Relaxed point defects in Hf5ZrN5 (C2/m)

Each is one defect in a periodic cell, named by the atoms that it adds and removes. Nearby atoms may have rearranged, and its site needn't be the most stable one. Unless it was free, the lattice is the bulk crystal's, which may come from another functional.

Ir in place of one N atom (Hf30IrN29Zr6), relaxed in r2SCAN:
66
Lattice="-3.0138 6.8659 -6.0435 -6.0276 0 -12.0871 -10.1001 0 -0.0016" pbc="T T T"
N -13.019 4.576 -16.095
N -10.057 4.547 -15.127
Zr -15.094 4.559 -15.13
N -17.126 4.536 -14.139
Hf -12.086 4.59 -14.107
N -9.026 2.225 -13.082
Hf -14.069 2.304 -13.102
Hf -8.989 4.398 -13.117
N -14.101 4.571 -13.09
Hf -11.075 2.299 -12.078
Hf -6.038 4.588 -12.095
Hf -13.093 0.002 -11.109
N -8.069 0.002 -11.134
N -13.105 2.287 -11.106
Hf -8.062 2.293 -11.069
N -8.052 4.542 -11.057
Hf -13.135 4.559 -11.077
N -15.043 0.002 -10.114
Hf -10.072 0.002 -10.069
Hf -15.099 2.29 -10.075
N -10.005 2.294 -10.052
N -15.088 4.586 -10.059
Hf -10.068 4.593 -10.068
Zr -7.083 0.002 -9.214
N -12.038 0.002 -9.124
Zr -12.08 2.311 -9.087
N -7.043 2.323 -9.084
Zr -7.048 4.576 -9.06
N -12.099 4.579 -9.048
Hf -13.973 0.002 -8.182
N -9.13 0.002 -8.091
N -14.113 2.334 -8.095
Hf -9.072 2.28 -8.063
Hf -14.11 4.601 -8.091
N -9.115 4.574 -8.079
Hf -11.083 0.002 -7.076
Hf -5.975 2.473 -7.074
Hf -11.055 4.566 -7.058
Ir -6.066 0.002 -6.981
N -11.087 2.299 -7.046
N -6.012 4.645 -7.038
Hf -3.024 2.282 -6.051
Hf -8.061 4.571 -6.035
Hf -8.298 0.002 -5.926
N -10.091 4.583 -5.063
N -10.223 0.002 -5.012
Hf -10.121 2.311 -5.033
N -5.038 2.329 -5.013
Hf -5.048 4.577 -5.025
Hf -4.986 0.002 -4.825
Hf -2.006 0.002 -3.995
N -12.074 2.285 -4.015
Hf -7.055 2.277 -4.024
Hf -12.085 4.58 -4.032
N -7.025 0.002 -3.943
Zr -9.092 0.002 -3.012
N -9.085 2.291 -3.005
Zr -4.035 2.294 -3.017
N -4.029 0.002 -2.918
Hf -6.083 0.002 -1.968
N -1.045 0.002 -2.018
Hf -11.096 2.269 -2.047
N -6.101 2.296 -2.035
N -8.062 0.002 -0.999
Hf -2.988 0.002 -1
Hf -10.073 0.002 -0.023

Sr in place of one Hf atom (Hf29N30SrZr6), relaxed in r2SCAN:
66
Lattice="-3.0138 6.8659 -6.0435 -6.0276 0 -12.0871 -10.1001 0 -0.0016" pbc="T T T"
N -13.049 4.579 -16.084
Hf -18.087 4.604 -16.035
Zr -15.097 4.568 -15.121
N -10.056 4.591 -15.118
Hf -12.083 4.589 -14.095
N -7.059 4.556 -14.085
Hf -13.998 2.276 -13.124
N -9.027 2.283 -13.08
N -14.092 4.549 -13.084
Hf -9.046 4.569 -13.089
Sr -16.123 0.003 -12.087
Hf -11.074 2.286 -12.086
Hf -16.124 4.49 -12.087
Hf -13.094 0.002 -11.05
N -13.123 2.283 -11.093
N -8.056 4.548 -11.089
Hf -13.102 4.569 -11.084
N -8.195 0.003 -11.033
Hf -8.149 2.275 -11.049
N -15.088 4.556 -10.088
Hf -10.064 4.589 -10.078
Hf -10.118 0.002 -10.03
Hf -15.073 2.266 -9.991
N -10.035 2.292 -10.04
N -15.02 0.002 -9.924
Zr -12.084 2.302 -9.078
N -7.042 2.279 -9.074
N -12.092 4.591 -9.055
Zr -7.051 4.567 -9.052
N -12.119 0.002 -9.01
Zr -7.055 0.002 -9.003
N -9.131 0.002 -8.071
Hf -9.069 2.281 -8.051
N -9.098 4.579 -8.089
Hf -4.061 4.604 -8.138
Hf -3.993 0.002 -7.981
N -4.045 2.314 -8.041
Hf -10.984 4.594 -7.08
Hf -11.056 0.002 -7.046
N -5.999 0.002 -7.019
N -11.079 2.322 -7.04
Hf -6.032 2.301 -7.046
N -6.013 4.588 -7.036
Hf -8.06 0.002 -6.043
Hf -13.11 2.377 -6.044
Hf -8.06 4.584 -6.042
N -10.121 0.001 -5.067
Hf -5.063 0.002 -5.04
Hf -10.088 2.301 -5.04
N -5.041 2.322 -5.046
N -10.109 4.587 -5.049
Hf -5.136 4.595 -5.005
Hf -12.127 0.002 -4.105
N -6.989 0.002 -4.017
N -12.075 2.314 -4.045
Hf -7.051 2.281 -4.035
Zr -9.066 0.002 -3.083
N -4.001 0.002 -3.075
N -9.079 2.28 -3.011
Zr -4.037 2.303 -3.009
N -1.099 0.002 -2.163
Hf -6.004 0.002 -2.058
Hf -1.047 2.266 -2.095
N -6.084 2.291 -2.046
N -7.926 0.003 -1.053
Hf -3.023 0.002 -1.036

Sr in place of one Zr atom (Hf30N30SrZr5), relaxed in r2SCAN:
66
Lattice="-3.0138 6.8659 -6.0435 -6.0276 0 -12.0871 -10.1001 0 -0.0016" pbc="T T T"
Hf -18.11 4.574 -16.108
N -13.044 4.58 -16.104
N -10.055 4.454 -15.108
Zr -15.106 4.575 -15.108
Hf -12.101 4.574 -14.111
N -7.069 4.58 -14.113
Hf -14.068 2.29 -13.107
N -9.037 2.289 -13.086
N -14.087 4.58 -13.077
Hf -9.022 4.577 -13.098
Hf -11.071 2.302 -12.084
Hf -16.127 4.57 -12.092
N -8.13 0.002 -11.195
Hf -13.068 0.002 -11.094
N -13.11 2.29 -11.097
Hf -8.076 2.294 -11.074
Hf -13.131 4.58 -11.067
N -8.061 4.582 -11.087
N -14.966 0.002 -10.121
Hf -10.064 0.002 -10.056
Hf -15.096 2.296 -10.064
N -10.03 2.29 -10.06
N -15.085 4.578 -10.057
Hf -10.056 4.575 -10.06
N -12.091 0.002 -9.067
Sr -7.042 0.002 -9.064
Zr -12.092 2.295 -9.065
N -7.042 2.416 -9.065
N -12.092 4.581 -9.065
Zr -7.042 4.613 -9.064
Hf -14.118 0.002 -8.071
Hf -9.087 2.296 -8.066
N -4.055 2.29 -8.069
N -9.099 4.578 -8.073
Hf -4.029 4.575 -8.069
N -9.219 0.002 -8.009
Hf -6.009 2.294 -7.055
Hf -11.054 4.58 -7.064
Hf -11.117 0.002 -7.036
N -11.073 2.29 -7.033
N -6.023 4.582 -7.042
N -5.952 0.002 -6.934
Hf -8.073 0.003 -6.027
Hf -13.114 2.3 -6.048
Hf -8.057 4.568 -6.04
N -10.107 0.002 -5.054
N -10.096 4.58 -5.053
Hf -5.052 0.002 -5
Hf -10.117 2.29 -5.023
N -5.047 2.288 -5.043
Hf -5.063 4.577 -5.03
Hf -12.083 0.002 -4.021
N -7.01 0.002 -4.016
N -12.071 2.292 -4.014
Hf -7.042 2.295 -4.016
Zr -9.077 0.003 -3.021
N -4.028 0.003 -3.021
N -9.078 2.289 -3.022
Zr -4.029 2.256 -3.021
Hf -6.073 0.002 -2.021
N -1.046 0.002 -2.026
N -6.085 2.292 -2.029
Hf -1.015 2.295 -2.026
N -8.049 0.002 -0.989
Hf -3.005 0.002 -1.041
Hf -10.082 0.003 -0.016

Sr in place of one N atom (Hf30N29SrZr6), relaxed in r2SCAN:
66
Lattice="-3.0138 6.8659 -6.0435 -6.0276 0 -12.0871 -10.1001 0 -0.0016" pbc="T T T"
N -13.02 4.547 -16.078
N -10.107 4.55 -15.074
Zr -15.139 4.608 -15.111
N -7.074 4.548 -14.099
Hf -12.106 4.569 -14.094
Hf -14.09 2.251 -13.056
N -9.05 2.286 -13.078
N -14.106 4.563 -13.08
Hf -9.017 4.587 -13.099
Hf -11.031 2.391 -12.106
Hf -6.061 4.589 -12.09
Hf -12.246 0.002 -11.498
N -8.101 0.002 -11.102
N -13.131 2.244 -11.078
Hf -8.061 2.294 -11.06
Hf -13.155 4.594 -11.068
N -8.102 4.575 -11.065
Sr -14.338 0.002 -10.41
Hf -9.95 0.002 -9.999
N -10.006 2.324 -10.035
Hf -5.111 2.503 -10.017
Hf -10.096 4.569 -10.047
N -5.014 4.643 -10.045
N -12.101 0.002 -9.138
Zr -12.125 2.262 -9.068
N -12.117 4.565 -9.054
Zr -7.085 4.586 -9.062
Zr -7.068 0.002 -9.036
N -7.093 2.321 -9.03
Hf -9.092 2.301 -8.05
N -4.06 2.323 -8.056
N -9.131 4.552 -8.094
Hf -4.046 4.587 -8.063
N -9.106 0.002 -8
Hf -3.989 0.002 -7.721
Hf -6.004 2.283 -7.055
Hf -11.087 0.002 -7.037
N -6.089 0.002 -6.979
N -11.092 2.308 -7.036
Hf -11.076 4.619 -7.012
N -6.036 4.585 -7.035
Hf -8.017 4.479 -6.062
Hf -8.104 0.002 -6.025
Hf -3.047 2.281 -6.047
N -10.138 0.002 -5.046
Hf -5.101 0.002 -5.014
Hf -10.141 2.277 -5.024
N -5.088 2.295 -5.022
N -10.117 4.626 -5.035
Hf -5.047 4.577 -5.016
N -7.085 0.002 -4.056
Hf -2.029 0.002 -4.008
N -2.001 2.227 -4.001
Hf -7.083 2.301 -4.004
Hf -2.097 4.367 -3.974
Zr -9.11 0.002 -3.038
N -4.055 0.002 -3.021
N -9.103 2.305 -3.01
Zr -4.072 2.284 -3.018
Hf -6.065 0.002 -2.142
N -1.115 0.002 -2.055
N -6.117 2.319 -2.05
Hf -1.032 2.283 -2.019
Hf -3.111 0.002 -0.979
N -8.017 0.002 -0.938
Hf -0.174 0.002 -0.135
